Relaxed surfaces of HfTiRu2 (Fm-3m)

Miller indices refer to the conventional cell with roughly a = 6.3 Å. A slab's termination, or an adsorbate's site, needn't be the most stable one. Unless it was free, the lattice is the bulk crystal's, which may come from another functional.

A (110) slab (4 Hf, 8 Ru and 4 Ti atoms), relaxed in RPBE:
16
Lattice="4.5113 0 0 0 6.3799 0 0 0 21.7669" pbc="T T F"
Hf 0 0 7.414
Ru 2.256 1.612 7.64
Ti 0 3.19 7.614
Ru 2.256 4.768 7.64
Ti 2.256 0 9.639
Ru 0 1.58 9.732
Ru 0 4.8 9.732
Hf 2.256 3.19 9.797
Hf 0 0 11.97
Ru 2.256 1.61 12.035
Ru 2.256 4.77 12.035
Ti 0 3.19 12.128
Ru 0 1.578 14.127
Ru 0 4.802 14.127
Ti 2.256 0 14.153
Hf 2.256 3.19 14.353

A (110) slab with CO added as an adsorbate (1 C, 8 Hf, 1 O, 16 Ru and 8 Ti atoms), relaxed in RPBE with the first 16 atoms held:
34
Lattice="4.5113 6.3799 0 -4.5113 6.3799 0 0 0 21.7669" pbc="T T F"
Hf 0 0 6.164
Hf 0 6.38 6.164
Ti 0 3.19 6.364
Ru -2.256 4.768 6.39
Ru 2.256 4.768 6.39
Ru -2.256 7.992 6.39
Ru 2.256 7.992 6.39
Ti 0 9.57 6.364
Ti -2.256 6.38 8.389
Ti 2.256 6.38 8.389
Ru 0 1.58 8.482
Hf -2.256 3.19 8.547
Hf 2.256 3.19 8.547
Ru 0 4.8 8.482
Ru 0 7.96 8.482
Ru 0 11.18 8.482
Hf 0 6.403 10.706
Hf 0 12.738 10.718
Ti 0 3.138 10.831
Ru -2.211 4.767 10.805
Ru 2.211 4.767 10.805
Ru -2.259 7.99 10.796
Ru 2.259 7.99 10.796
Ti 0 9.575 10.88
Ru 0 1.586 12.861
Ti -2.26 6.414 12.926
Ti 2.26 6.414 12.926
Ru 0 7.987 12.859
Ru 0 11.191 12.863
Ru 0.001 4.852 13.037
Hf -2.245 3.203 13.122
Hf 2.246 3.203 13.122
C -0.003 5.066 14.913
O -0.004 5.196 16.079
